Relaxed point defects in C3HB2N2 (P-3m1)

Each is one defect in a periodic cell, named by the atoms that it adds and removes. Nearby atoms may have rearranged, and its site needn't be the most stable one. Unless it was free, the lattice is the bulk crystal's, which may come from another functional.

One interstitial C atom (B48C73H24N48, charge -2), loosely relaxed in r2SCAN+rVV10:
193
Lattice="7.5197 4.3415 0 0 8.683 0 0 0 21.8607" pbc="T T T"
C 0.002 1.452 0.312
C 2.508 1.455 0.313
C 1.252 3.623 0.313
C 3.762 3.622 0.314
C 6.266 3.625 0.314
C 0.002 5.793 0.314
C 2.508 5.796 0.314
C 5.012 5.793 0.314
C 1.252 7.964 0.313
C 3.762 7.964 0.314
C 6.267 7.967 0.314
C 5.011 10.136 0.315
C 0.001 1.452 1.861
C 2.505 1.452 1.862
C 1.253 3.623 1.863
C 3.759 3.624 1.865
C 6.267 3.624 1.863
C 0 5.795 1.864
C 2.506 5.795 1.864
C 5.015 5.794 1.864
C 1.254 7.967 1.861
C 3.759 7.965 1.863
C 6.267 7.964 1.865
C 5.013 10.135 1.865
C 1.252 2.178 2.354
C 3.757 2.176 2.355
C 2.505 4.349 2.356
C 5.012 4.347 2.355
C 7.518 4.347 2.354
C 1.252 6.521 2.355
C 3.759 6.518 2.355
C 6.268 6.517 2.357
C 2.506 8.689 2.356
C 5.011 8.688 2.355
C 7.519 8.689 2.355
C 6.265 10.861 2.356
H 0.009 0.012 3.457
H 1.252 2.164 3.457
H 3.751 2.172 3.457
H 0.001 4.345 3.458
H 2.504 4.345 3.459
H 5.016 4.346 3.458
H 1.252 6.527 3.458
H 3.758 6.521 3.458
H 6.274 6.513 3.46
H 2.494 8.696 3.459
H 5.009 8.688 3.458
H 6.267 10.863 3.459
C 1.217 0.737 5.28
B 0.03 1.424 6.033
B 2.425 1.43 6.011
B 1.223 8.033 6.01
N 2.475 2.927 6.083
N 4.972 2.898 6.068
B 1.226 3.645 6.083
B 3.716 3.625 6.088
B 6.226 3.622 6.076
N 1.225 5.093 6.069
N 3.73 5.078 6.083
N 6.224 5.059 6.086
B 2.483 5.819 6.089
B 4.998 5.787 6.089
N 2.495 7.244 6.086
N 4.998 7.24 6.074
N 7.501 7.266 6.093
B 3.742 7.965 6.084
B 6.258 7.965 6.092
N 3.745 9.407 6.088
N 6.237 9.416 6.083
B 4.972 10.129 6.089
B 7.486 10.158 6.085
N 7.472 11.582 6.075
N 1.214 0.738 6.932
B 1.24 0.716 8.684
N 7.501 5.783 9.117
N 1.243 7.935 9.086
N 2.509 10.127 9.087
B 2.501 2.87 9.176
N 1.243 3.6 9.222
B 1.243 5.044 9.243
B 6.268 5.066 9.188
B 0.004 7.228 9.175
B 2.481 7.229 9.169
B 4.996 7.229 9.246
B 7.505 7.209 9.188
N 3.746 7.951 9.211
B 3.739 9.407 9.17
B 5.011 11.572 9.245
N 6.263 12.293 9.223
N 3.756 3.609 9.285
B 3.749 5.055 9.271
N 2.494 5.774 9.281
N 5.001 5.781 9.288
N 6.253 7.949 9.288
B 6.255 9.396 9.271
N 5.006 10.124 9.283
N 7.512 10.114 9.283
B 0.018 1.414 12.396
N 0.016 2.862 12.433
N 2.522 2.862 12.433
B 1.27 3.584 12.409
B 3.776 3.585 12.413
N 1.269 5.032 12.442
N 3.775 5.033 12.445
N 6.282 5.033 12.434
B 0.017 5.756 12.413
B 2.523 5.756 12.413
B 5.03 5.756 12.413
N 0.016 7.204 12.434
N 2.522 7.204 12.433
N 5.029 7.203 12.442
B 1.27 7.928 12.398
B 3.776 7.927 12.409
B 6.284 7.926 12.413
N 1.269 9.374 12.422
N 3.775 9.374 12.433
N 6.282 9.374 12.445
B 2.522 10.097 12.397
B 5.029 10.097 12.413
N 5.029 11.545 12.443
B 6.284 12.268 12.41
B 1.264 0.732 15.717
N 0.013 1.455 15.727
N 2.519 1.455 15.727
B 0.011 2.903 15.719
B 2.518 2.903 15.719
B 5.024 2.903 15.72
N 1.266 3.626 15.729
N 3.772 3.626 15.73
N 6.279 3.626 15.728
B 1.265 5.074 15.72
B 3.771 5.074 15.721
B 6.278 5.074 15.719
N 0.013 5.797 15.73
N 2.519 5.797 15.73
N 5.026 5.797 15.73
B 0.011 7.245 15.719
B 2.518 7.244 15.719
B 5.024 7.244 15.72
N 1.266 7.968 15.727
N 3.773 7.968 15.728
N 6.279 7.968 15.73
B 3.771 9.415 15.719
B 6.278 9.415 15.721
N 5.026 10.138 15.73
H 0.003 0.004 18.508
H 1.256 2.176 18.508
H 3.763 2.175 18.508
H 0.003 4.347 18.508
H 2.51 4.347 18.51
H 5.016 4.346 18.509
H 1.257 6.517 18.508
H 3.763 6.516 18.508
H 6.269 6.517 18.509
H 2.51 8.687 18.509
H 5.017 8.688 18.509
H 6.269 10.858 18.51
C 0.003 0.004 19.617
C 1.257 2.175 19.617
C 3.763 2.175 19.617
C 0.004 4.346 19.617
C 2.51 4.346 19.619
C 5.017 4.346 19.618
C 1.257 6.516 19.617
C 3.763 6.517 19.617
C 6.269 6.517 19.618
C 2.51 8.687 19.618
C 5.017 8.688 19.618
C 6.27 10.858 19.619
C 1.255 0.729 20.108
C 0.003 2.899 20.108
C 2.508 2.899 20.107
C 5.015 2.899 20.107
C 1.255 5.07 20.108
C 3.762 5.07 20.108
C 6.269 5.07 20.108
C 0.003 7.241 20.108
C 2.509 7.241 20.108
C 5.015 7.241 20.108
C 3.762 9.411 20.107
C 6.269 9.411 20.108
C 1.257 0.728 21.659
C 0 2.898 21.659
C 2.509 2.901 21.658
C 5.017 2.899 21.658
C 1.257 5.069 21.659
C 3.761 5.068 21.659
C 6.268 5.071 21.659
C 0 7.24 21.659
C 2.509 7.243 21.659
C 5.017 7.24 21.66
C 3.761 9.411 21.658
C 6.268 9.414 21.66

One interstitial C atom (B48C73H24N48, charge -4), loosely relaxed in r2SCAN+rVV10:
193
Lattice="7.5197 4.3415 0 0 8.683 0 0 0 21.8607" pbc="T T T"
C 2.504 1.447 0.311
C 1.253 3.618 0.311
C 3.759 3.62 0.312
C 6.264 3.618 0.312
C 2.504 5.788 0.312
C 5.013 5.788 0.312
C 7.518 5.79 0.312
C 1.253 7.96 0.312
C 3.758 7.961 0.311
C 6.264 7.959 0.311
C 5.013 10.13 0.312
C 7.518 10.132 0.312
C 2.505 1.448 1.861
C 1.252 3.618 1.861
C 3.759 3.618 1.862
C 6.265 3.618 1.862
C 2.505 5.79 1.861
C 5.012 5.789 1.862
C 7.518 5.788 1.862
C 1.251 7.96 1.862
C 3.759 7.96 1.861
C 6.266 7.96 1.861
C 5.012 10.131 1.862
C 7.518 10.131 1.862
C 1.25 2.171 2.355
C 3.757 2.172 2.356
C 2.504 4.343 2.355
C 5.011 4.342 2.358
C 7.516 4.342 2.359
C 1.25 6.514 2.356
C 3.757 6.513 2.356
C 6.264 6.513 2.356
C 2.503 8.684 2.355
C 5.011 8.684 2.355
C 7.517 8.685 2.355
C 6.264 10.856 2.358
H 1.25 2.17 3.457
H 3.76 2.172 3.458
H 2.506 4.341 3.457
H 5.018 4.338 3.461
H 7.511 4.338 3.462
H 1.249 6.514 3.458
H 3.759 6.512 3.457
H 6.265 6.51 3.458
H 2.503 8.683 3.457
H 5.012 8.685 3.457
H 7.518 8.685 3.457
H 6.264 10.862 3.461
N 2.518 2.94 5.914
N 0.015 2.956 5.911
B 1.271 3.671 5.943
N 1.273 5.116 5.901
N 2.525 7.284 5.902
N 5.032 7.293 5.916
B 3.776 8.008 5.943
N 3.766 9.454 5.908
N 1.261 0.771 5.975
B 2.51 1.49 5.972
N 3.779 5.115 5.996
B 2.532 5.835 5.97
B 7.514 5.837 6.042
B 0.021 5.865 6.023
B 1.25 7.993 6.023
B 6.283 8.025 5.974
N 6.282 9.466 5.975
B 5.022 10.2 6.04
N 5.012 2.934 6.107
B 3.791 3.654 6.05
N 6.285 5.134 6.112
B 5.051 5.833 6.053
N 0.023 7.284 6.064
B 6.287 3.664 6.666
N 6.31 12.325 8.193
N 0.051 1.452 9.204
B 0.038 2.877 9.203
B 2.578 2.935 9.204
N 1.292 3.636 9.197
N 3.807 3.655 9.198
B 1.254 5.1 9.191
B 3.784 5.09 9.21
N 0.013 5.805 9.167
N 2.52 5.819 9.202
N 5.039 5.786 9.205
B 5.047 7.211 9.205
B 2.511 7.275 9.194
N 1.282 7.999 9.179
N 3.798 7.976 9.197
N 6.3 7.951 9.201
B 1.303 9.433 9.204
B 3.829 9.441 9.198
B 6.302 9.409 9.192
N 5.069 10.143 9.186
N 2.565 10.163 9.205
B 6.304 4.885 9.283
B 5.222 11.693 9.27
B 7.388 11.693 9.274
C 6.307 12.309 10.349
B 6.294 12.294 11.94
N 6.283 5.076 12.548
N 5.013 11.559 12.52
B 1.27 3.61 12.643
B 3.792 3.592 12.561
N 3.78 5.054 12.602
B 0.022 5.806 12.588
B 2.533 5.774 12.618
B 5.053 5.775 12.573
B 7.512 5.775 12.58
N 0.027 7.222 12.576
B 1.251 7.933 12.59
B 3.776 7.95 12.644
B 6.284 7.966 12.619
N 1.262 9.395 12.619
N 6.282 9.406 12.612
B 2.51 10.113 12.615
B 5.021 10.145 12.566
N 0.015 2.896 12.678
N 2.516 2.879 12.67
N 1.275 5.054 12.679
N 2.528 7.223 12.681
N 5.031 7.236 12.676
N 3.766 9.394 12.671
B 3.75 5.042 15.747
B 6.255 5.04 15.708
B 1.242 9.383 15.744
B 6.257 9.384 15.744
B 5.005 11.556 15.713
B 7.508 11.556 15.693
B 2.497 2.872 15.756
N 1.244 3.595 15.806
N 3.75 3.595 15.783
B 1.241 5.043 15.75
N 2.497 5.766 15.797
N 5.003 5.766 15.782
N 7.51 5.765 15.78
B 2.495 7.214 15.75
B 5.003 7.212 15.755
B 7.509 7.211 15.754
N 1.244 7.937 15.771
N 3.751 7.937 15.806
N 6.257 7.936 15.801
B 3.751 9.385 15.755
N 2.498 10.107 15.801
N 5.004 10.107 15.78
N 7.51 10.107 15.771
N 6.256 12.278 15.751
H 1.254 2.17 18.505
H 0.001 4.341 18.506
H 2.508 4.341 18.505
H 5.015 4.341 18.505
H 1.254 6.512 18.505
H 3.761 6.511 18.506
H 6.268 6.511 18.505
H 0.001 8.682 18.506
H 2.507 8.683 18.505
H 5.014 8.683 18.505
H 3.761 10.853 18.506
H 6.267 10.854 18.505
C 1.255 2.17 19.611
C 0.001 4.341 19.611
C 2.508 4.341 19.611
C 5.015 4.341 19.611
C 1.255 6.512 19.611
C 3.761 6.511 19.611
C 6.268 6.511 19.611
C 0.001 8.682 19.611
C 2.508 8.682 19.611
C 5.015 8.682 19.611
C 3.761 10.853 19.611
C 6.268 10.853 19.611
C 1.253 0.723 20.104
C 0 2.894 20.104
C 2.507 2.894 20.104
C 5.013 2.894 20.104
C 1.253 5.065 20.104
C 3.76 5.065 20.104
C 6.266 5.065 20.104
C 0 7.236 20.104
C 2.507 7.236 20.104
C 5.013 7.236 20.104
C 3.76 9.406 20.104
C 6.266 9.406 20.104
C 1.252 0.723 21.655
C 0 2.895 21.655
C 2.508 2.893 21.655
C 5.012 2.894 21.654
C 1.252 5.065 21.654
C 3.76 5.066 21.654
C 6.267 5.064 21.654
C 0 7.237 21.655
C 2.507 7.235 21.655
C 5.012 7.235 21.655
C 3.76 9.408 21.654
C 6.268 9.406 21.654

One interstitial C atom (B48C73H24N48, charge +1, atomic moments summing to 0.6 μB), loosely relaxed in r2SCAN+rVV10:
193
Lattice="7.5197 4.3415 0 0 8.683 0 0 0 21.8607" pbc="T T T"
C 1.227 3.59 0.235
C 3.753 3.616 0.247
C 6.278 3.652 0.235
C 2.496 5.768 0.245
C 4.96 5.808 0.213
C 6.222 7.993 0.213
C 5.023 10.148 0.245
C 7.515 10.133 0.248
C 1.279 7.906 0.313
C 3.751 7.961 0.254
C 2.565 10.132 0.313
C 0.37 1.231 0.854
C 1.261 3.589 1.826
C 3.783 3.608 1.797
C 0.019 5.771 1.798
C 2.532 5.761 1.789
C 5.048 5.769 1.783
C 3.786 7.943 1.804
C 6.299 7.936 1.784
C 5.049 10.12 1.789
C 6.293 12.306 1.826
C 1.287 7.903 1.893
C 2.57 10.127 1.892
C 0.113 1.38 2.245
C 0.012 4.325 2.288
C 2.529 4.329 2.281
C 5.031 4.336 2.289
C 1.288 6.455 2.318
C 3.789 6.491 2.277
C 2.551 8.656 2.348
C 5.044 8.665 2.277
C 3.826 10.849 2.318
C 6.287 10.837 2.281
C 6.282 6.501 2.369
C 1.372 2.201 2.523
C 0.031 8.562 2.523
H 2.529 4.346 3.385
H 5.008 4.359 3.393
H 1.292 6.393 3.421
H 3.79 6.475 3.381
H 6.089 6.613 3.45
H 5.058 8.673 3.382
H 7.5 8.675 3.393
H 6.272 10.83 3.385
H 3.881 10.877 3.421
H 2.588 8.634 3.451
H 1.58 2.372 3.592
H 7.507 12.638 3.592
B 0.014 1.442 6.026
N 0.012 2.89 6.012
N 2.518 2.891 6.023
B 1.266 3.613 6.032
B 3.773 3.614 6.031
N 1.264 5.061 6.017
N 3.771 5.062 6.013
N 6.278 5.061 6.013
B 0.012 5.783 6.031
B 2.519 5.784 6.028
B 5.027 5.784 6.024
N 0.011 7.231 6.024
N 2.518 7.231 6.015
N 5.024 7.232 6.008
B 1.266 7.954 6.034
B 3.772 7.955 6.025
B 6.28 7.954 6.024
N 1.265 9.402 6.017
N 3.771 9.402 6.015
N 6.277 9.402 6.013
B 2.52 10.125 6.034
B 5.026 10.126 6.028
N 5.024 11.573 6.017
B 6.279 12.296 6.033
B 1.226 0.736 9.292
N 2.48 1.46 9.288
B 2.479 2.908 9.292
B 4.985 2.907 9.291
N 1.227 3.63 9.287
N 3.734 3.631 9.287
N 6.24 3.63 9.287
B 1.225 5.078 9.291
B 3.732 5.078 9.291
B 6.239 5.078 9.291
N 2.48 5.801 9.287
N 4.987 5.801 9.286
N 7.494 5.801 9.288
B 2.479 7.249 9.292
B 4.985 7.249 9.291
B 7.492 7.248 9.291
N 1.227 7.971 9.288
N 3.734 7.972 9.287
N 6.24 7.972 9.286
B 3.732 9.419 9.292
B 6.238 9.419 9.291
N 4.986 10.143 9.287
N 7.493 10.142 9.287
B 7.492 11.59 9.292
B 0.029 1.433 12.568
N 0.027 2.881 12.571
N 2.534 2.881 12.573
B 1.282 3.604 12.568
B 3.789 3.604 12.568
N 1.28 5.052 12.572
N 3.787 5.052 12.572
N 6.294 5.052 12.571
B 0.028 5.775 12.568
B 2.535 5.775 12.568
B 5.042 5.775 12.567
N 0.027 7.222 12.573
N 2.534 7.222 12.573
N 5.041 7.222 12.572
B 1.282 7.945 12.568
B 3.789 7.945 12.568
B 6.295 7.945 12.567
N 1.281 9.393 12.573
N 3.787 9.393 12.573
N 6.293 9.393 12.572
B 2.535 10.116 12.569
B 5.042 10.116 12.568
N 5.04 11.564 12.573
B 6.295 12.287 12.568
B 1.242 0.728 15.839
B 2.495 2.899 15.835
B 5.001 2.898 15.832
N 1.243 3.621 15.848
N 3.75 3.622 15.844
N 6.256 3.621 15.848
B 1.241 5.069 15.832
B 3.748 5.069 15.831
B 6.254 5.069 15.835
N 2.496 5.792 15.846
N 5.003 5.792 15.845
B 2.495 7.24 15.836
B 5.001 7.24 15.831
B 7.508 7.24 15.835
N 3.75 7.963 15.848
N 6.256 7.963 15.845
B 3.748 9.411 15.836
B 6.254 9.411 15.831
N 5.003 10.134 15.846
N 7.509 10.133 15.844
B 7.508 11.581 15.835
N 2.496 1.451 15.853
N 7.51 5.792 15.853
N 1.243 7.963 15.853
H 6.152 6.578 18.335
H 1.3 2.088 18.448
H 2.464 4.326 18.436
H 4.854 4.268 18.358
H 3.688 6.543 18.432
H 0.094 8.682 18.447
H 4.949 8.728 18.432
H 7.502 8.855 18.358
H 6.258 10.897 18.437
H 3.726 2.155 18.454
H 1.249 6.548 18.455
H 2.432 8.725 18.503
C 6.208 6.545 19.434
C 1.232 2.184 19.545
C 2.468 4.347 19.541
C 4.938 4.329 19.456
C 7.497 4.352 19.545
C 3.717 6.53 19.536
C 4.975 8.71 19.537
C 7.492 8.752 19.456
C 6.241 10.883 19.541
C 3.729 2.171 19.559
C 1.237 6.537 19.56
C 2.466 8.705 19.607
C 6.179 5.063 19.883
C 7.477 7.31 19.883
C 2.482 2.901 20.049
C 4.982 2.908 20.025
C 1.225 5.083 20.025
C 3.718 5.071 20.013
C 4.973 7.257 20.004
C 6.239 9.438 20.013
C 7.5 11.594 20.048
C 1.2 0.753 20.108
C 2.479 7.251 20.066
C 3.732 9.422 20.066
C 6.137 5.07 21.41
C 7.45 7.343 21.41
C 2.493 2.882 21.602
C 5.01 2.912 21.585
C 1.235 5.059 21.584
C 3.732 5.057 21.573
C 0.004 7.25 21.601
C 2.508 7.211 21.612
C 4.978 7.256 21.565
C 3.781 9.414 21.613
C 6.257 9.433 21.573
C 1.351 9.349 21.734
C 7.142 6.005 21.75

One interstitial C atom (B48C73H24N48, charge -1, atomic moments summing to 0.6 μB), loosely relaxed in r2SCAN+rVV10:
193
Lattice="7.5197 4.3415 0 0 8.683 0 0 0 21.8607" pbc="T T T"
C 2.503 1.454 0.257
C 1.247 3.623 0.257
C 3.756 3.62 0.26
C 6.26 3.623 0.257
C 2.503 5.795 0.259
C 5.007 5.792 0.259
C 7.515 5.792 0.256
C 1.247 7.963 0.256
C 3.758 7.962 0.257
C 6.262 7.966 0.259
C 5.006 10.134 0.26
C 7.516 10.133 0.259
C 2.5 1.451 1.803
C 1.249 3.622 1.804
C 3.754 3.622 1.809
C 6.262 3.622 1.804
C 2.501 5.793 1.809
C 5.01 5.793 1.809
C 7.516 5.792 1.802
C 1.249 7.964 1.802
C 3.755 7.963 1.803
C 6.262 7.963 1.809
C 5.009 10.134 1.81
C 7.515 10.135 1.809
C 1.247 2.177 2.292
C 3.752 2.174 2.298
C 2.5 4.346 2.298
C 5.008 4.345 2.297
C 7.512 4.345 2.291
C 1.247 6.519 2.299
C 3.754 6.517 2.297
C 6.263 6.516 2.299
C 2.503 8.686 2.291
C 5.007 8.686 2.297
C 7.515 8.687 2.297
C 6.261 10.859 2.298
H 1.249 2.172 3.39
H 3.747 2.17 3.401
H 2.499 4.344 3.402
H 5.011 4.344 3.402
H 7.516 4.346 3.389
H 1.248 6.526 3.402
H 3.753 6.519 3.401
H 6.27 6.511 3.403
H 2.502 8.687 3.388
H 5.004 8.687 3.401
H 7.517 8.686 3.401
H 6.262 10.862 3.402
C 1.271 9.374 5.156
B 2.423 1.45 5.962
B 1.187 7.997 5.969
N 2.462 2.927 6.055
N 4.959 2.893 6.065
B 1.218 3.637 6.069
B 3.705 3.622 6.066
B 6.211 3.606 6.069
N 1.209 5.08 6.064
N 3.718 5.073 6.067
N 6.219 5.059 6.083
B 2.466 5.808 6.063
B 4.974 5.786 6.066
B 7.487 5.783 6.124
N 2.471 7.235 6.06
N 4.978 7.234 6.064
N 7.482 7.245 6.083
B 3.718 7.962 6.06
B 6.231 7.962 6.066
N 3.726 9.405 6.06
N 6.221 9.406 6.067
B 4.957 10.123 6.064
B 7.47 10.142 6.065
N 7.449 11.568 6.055
N 1.214 0.725 6.716
B 0.003 2.883 9.305
B 2.511 2.883 9.292
N 1.257 3.608 9.303
N 3.765 3.61 9.295
B 1.257 5.055 9.283
B 3.763 5.057 9.281
B 6.273 5.059 9.306
N 0.005 5.78 9.296
N 2.51 5.78 9.295
N 5.017 5.781 9.299
B 0.007 7.229 9.295
B 2.507 7.229 9.291
B 5.015 7.229 9.284
N 1.258 7.95 9.342
N 3.763 7.952 9.295
N 6.27 7.951 9.299
B 1.257 9.398 9.309
B 3.761 9.401 9.288
B 6.27 9.399 9.281
N 2.513 10.123 9.338
N 5.018 10.123 9.294
B 5.018 11.57 9.283
N 6.272 12.294 9.305
N 0.004 1.44 9.358
B 0.06 1.425 12.516
N 0.058 2.872 12.525
N 2.565 2.872 12.524
B 1.312 3.595 12.514
B 3.819 3.595 12.513
N 1.312 5.043 12.523
N 3.818 5.043 12.522
N 6.325 5.043 12.525
B 0.059 5.766 12.513
B 2.566 5.766 12.513
B 5.072 5.766 12.513
N 0.058 7.214 12.525
N 2.565 7.214 12.524
N 5.071 7.214 12.522
B 1.313 7.937 12.515
B 3.819 7.937 12.514
B 6.326 7.937 12.513
N 1.312 9.384 12.529
N 3.818 9.384 12.524
N 6.325 9.384 12.522
B 2.565 10.108 12.515
B 5.072 10.108 12.513
N 5.071 11.555 12.523
B 6.326 12.278 12.514
B 1.245 0.733 15.771
N 2.5 1.456 15.773
B 2.499 2.904 15.77
B 5.005 2.904 15.769
N 1.247 3.627 15.772
N 3.753 3.627 15.772
N 6.26 3.627 15.772
B 1.245 5.075 15.769
B 3.752 5.075 15.769
B 6.259 5.074 15.77
N 2.5 5.798 15.772
N 5.006 5.798 15.772
N 7.513 5.798 15.773
B 2.499 7.245 15.77
B 5.005 7.245 15.769
B 7.512 7.245 15.77
N 1.247 7.969 15.773
N 3.753 7.968 15.772
N 6.26 7.968 15.772
B 3.752 9.416 15.77
B 6.259 9.416 15.769
N 5.006 10.139 15.772
N 7.513 10.139 15.772
B 7.512 11.587 15.77
H 1.25 2.175 18.458
H 3.757 2.174 18.458
H 2.504 4.347 18.46
H 5.009 4.345 18.459
H 7.516 4.345 18.458
H 1.251 6.516 18.458
H 3.758 6.515 18.459
H 6.263 6.516 18.459
H 2.504 8.686 18.459
H 5.012 8.687 18.459
H 7.517 8.688 18.459
H 6.263 10.856 18.46
C 1.25 2.174 19.565
C 3.757 2.174 19.565
C 2.503 4.346 19.567
C 5.01 4.345 19.566
C 7.516 4.345 19.565
C 1.251 6.516 19.565
C 3.757 6.516 19.566
C 6.264 6.516 19.566
C 2.503 8.686 19.566
C 5.011 8.687 19.566
C 7.517 8.687 19.566
C 6.263 10.857 19.567
C 1.249 0.728 20.055
C 2.503 2.899 20.055
C 5.008 2.898 20.055
C 1.249 5.07 20.056
C 3.756 5.07 20.056
C 6.263 5.069 20.055
C 2.503 7.24 20.056
C 5.01 7.24 20.056
C 7.516 7.24 20.055
C 3.756 9.41 20.054
C 6.263 9.41 20.056
C 7.516 11.581 20.055
C 1.251 0.728 21.604
C 2.503 2.9 21.604
C 5.01 2.897 21.603
C 1.251 5.069 21.604
C 3.755 5.067 21.606
C 6.261 5.07 21.604
C 2.503 7.241 21.604
C 5.012 7.239 21.605
C 7.515 7.239 21.604
C 3.756 9.41 21.603
C 6.262 9.413 21.606
C 7.514 11.58 21.604

One interstitial C atom (B48C73H24N48, charge -3, atomic moments summing to 0.5 μB), loosely relaxed in r2SCAN+rVV10:
193
Lattice="7.5197 4.3415 0 0 8.683 0 0 0 21.8607" pbc="T T T"
C 0.001 1.45 0.311
C 2.506 1.448 0.31
C 1.256 3.619 0.31
C 3.761 3.621 0.31
C 6.266 3.618 0.311
C 0.001 5.792 0.311
C 2.506 5.789 0.31
C 5.016 5.789 0.31
C 1.255 7.96 0.311
C 3.761 7.963 0.31
C 6.266 7.96 0.31
C 5.016 10.131 0.31
C 0.001 1.448 1.86
C 2.508 1.449 1.859
C 1.254 3.619 1.859
C 3.762 3.619 1.86
C 6.268 3.619 1.86
C 0.001 5.79 1.86
C 2.508 5.79 1.86
C 5.015 5.79 1.86
C 1.254 7.961 1.86
C 3.761 7.961 1.859
C 6.268 7.961 1.86
C 5.015 10.132 1.86
C -0.001 0.002 2.356
C 1.253 2.172 2.352
C 3.76 2.173 2.353
C 0 4.344 2.352
C 2.507 4.343 2.351
C 5.014 4.343 2.354
C 1.253 6.514 2.353
C 3.76 6.514 2.352
C 6.266 6.514 2.352
C 2.506 8.685 2.352
C 5.013 8.685 2.351
C 6.266 10.856 2.354
H 1.253 2.171 3.453
H 3.762 2.174 3.455
H 0 4.344 3.454
H 2.508 4.343 3.453
H 5.019 4.34 3.457
H 7.514 4.339 3.459
H 1.252 6.515 3.454
H 3.761 6.513 3.454
H 6.267 6.512 3.454
H 2.506 8.684 3.453
H 5.014 8.686 3.453
H 6.267 10.863 3.458
N 0.041 2.904 5.932
N 2.544 2.897 5.941
B 1.295 3.624 5.948
N 1.303 5.07 5.916
N 2.554 7.238 5.916
N 5.057 7.251 5.94
B 3.803 7.969 5.948
N 3.799 9.414 5.934
B 0.023 1.446 6.049
N 3.809 5.069 6.024
B 0.05 5.813 6.026
B 2.563 5.788 5.973
B 1.285 7.953 6.024
B 6.311 7.977 5.981
N 1.292 9.411 5.994
N 6.31 9.419 5.997
B 2.542 10.131 5.981
B 3.816 3.609 6.069
N 6.309 5.089 6.143
B 5.077 5.793 6.067
N 0.057 7.235 6.102
B 5.053 10.159 6.053
N 5.041 11.577 6.146
B 6.315 12.305 6.656
N 6.363 12.281 8.237
B 0.01 7.265 8.971
N 0.048 5.792 9.108
N 1.304 7.967 9.108
N 0.072 1.43 9.219
B 0.064 2.859 9.22
B 2.598 2.907 9.212
N 1.317 3.617 9.221
N 3.827 3.632 9.182
B 1.297 5.07 9.186
B 3.814 5.067 9.196
N 2.549 5.798 9.196
N 5.064 5.773 9.185
B 2.553 7.246 9.186
B 5.077 7.201 9.215
N 6.332 7.941 9.223
N 3.822 7.955 9.221
B 1.32 9.42 9.182
B 3.851 9.42 9.219
B 6.317 9.393 9.183
N 2.584 10.133 9.22
N 5.092 10.127 9.218
B 6.331 4.89 9.3
B 5.224 11.661 9.297
C 6.129 3.727 10.433
B 6.242 3.648 12.03
N 7.519 11.59 12.522
N 1.235 0.741 12.577
B 2.483 1.461 12.589
N 2.484 2.909 12.636
N 4.981 2.903 12.582
B 1.239 3.639 12.609
B 3.759 3.62 12.585
N 1.246 5.084 12.619
N 3.752 5.082 12.588
N 6.253 5.106 12.599
B 2.505 5.802 12.587
B 5.022 5.807 12.593
B 7.486 5.805 12.585
N 2.497 7.252 12.619
N 4.999 7.266 12.641
N 7.505 7.265 12.633
B 1.224 7.964 12.554
B 3.746 7.98 12.609
B 6.254 7.992 12.593
N 3.737 9.423 12.627
N 6.253 9.433 12.573
B 4.992 10.17 12.576
B 7.512 10.172 12.553
B 4.973 2.903 15.734
B 6.224 5.07 15.731
B 7.475 11.587 15.728
B 1.211 0.731 15.757
N 2.466 1.455 15.797
B 2.465 2.903 15.764
N 1.212 3.625 15.8
N 3.719 3.626 15.786
N 6.225 3.625 15.771
B 1.21 5.074 15.761
B 3.718 5.073 15.759
N 2.465 5.796 15.794
N 4.972 5.796 15.785
N 7.479 5.796 15.785
B 2.463 7.244 15.761
B 4.971 7.242 15.763
B 7.477 7.242 15.764
N 1.212 7.967 15.779
N 3.719 7.966 15.8
N 6.226 7.966 15.797
B 3.719 9.415 15.764
B 6.224 9.415 15.757
N 4.972 10.137 15.786
N 7.478 10.138 15.778
H 1.257 2.171 18.509
H 0.003 4.342 18.509
H 2.51 4.342 18.509
H 5.017 4.342 18.508
H 1.256 6.513 18.508
H 3.763 6.513 18.509
H 6.269 6.512 18.508
H 0.003 8.683 18.509
H 2.51 8.684 18.508
H 5.016 8.684 18.509
H 3.763 10.855 18.509
H 6.27 10.855 18.508
C 1.257 2.171 19.614
C 0.004 4.342 19.615
C 2.51 4.342 19.614
C 5.017 4.342 19.614
C 1.257 6.513 19.614
C 3.763 6.513 19.615
C 6.27 6.513 19.614
C 0.004 8.683 19.614
C 2.51 8.684 19.614
C 5.017 8.684 19.614
C 3.764 10.854 19.615
C 6.27 10.854 19.614
C 1.256 0.725 20.106
C 0.002 2.895 20.106
C 2.509 2.895 20.105
C 5.016 2.895 20.105
C 1.256 5.066 20.106
C 3.762 5.066 20.106
C 6.269 5.066 20.106
C 0.002 7.237 20.105
C 2.509 7.237 20.105
C 5.016 7.237 20.105
C 3.762 9.408 20.106
C 6.269 9.408 20.106
C 1.254 0.724 21.656
C 0.003 2.896 21.655
C 2.511 2.894 21.655
C 5.014 2.895 21.655
C 1.254 5.065 21.656
C 3.763 5.068 21.656
C 6.27 5.065 21.655
C 0.003 7.238 21.655
C 2.51 7.236 21.655
C 5.014 7.236 21.655
C 3.763 9.409 21.656
C 6.27 9.406 21.656
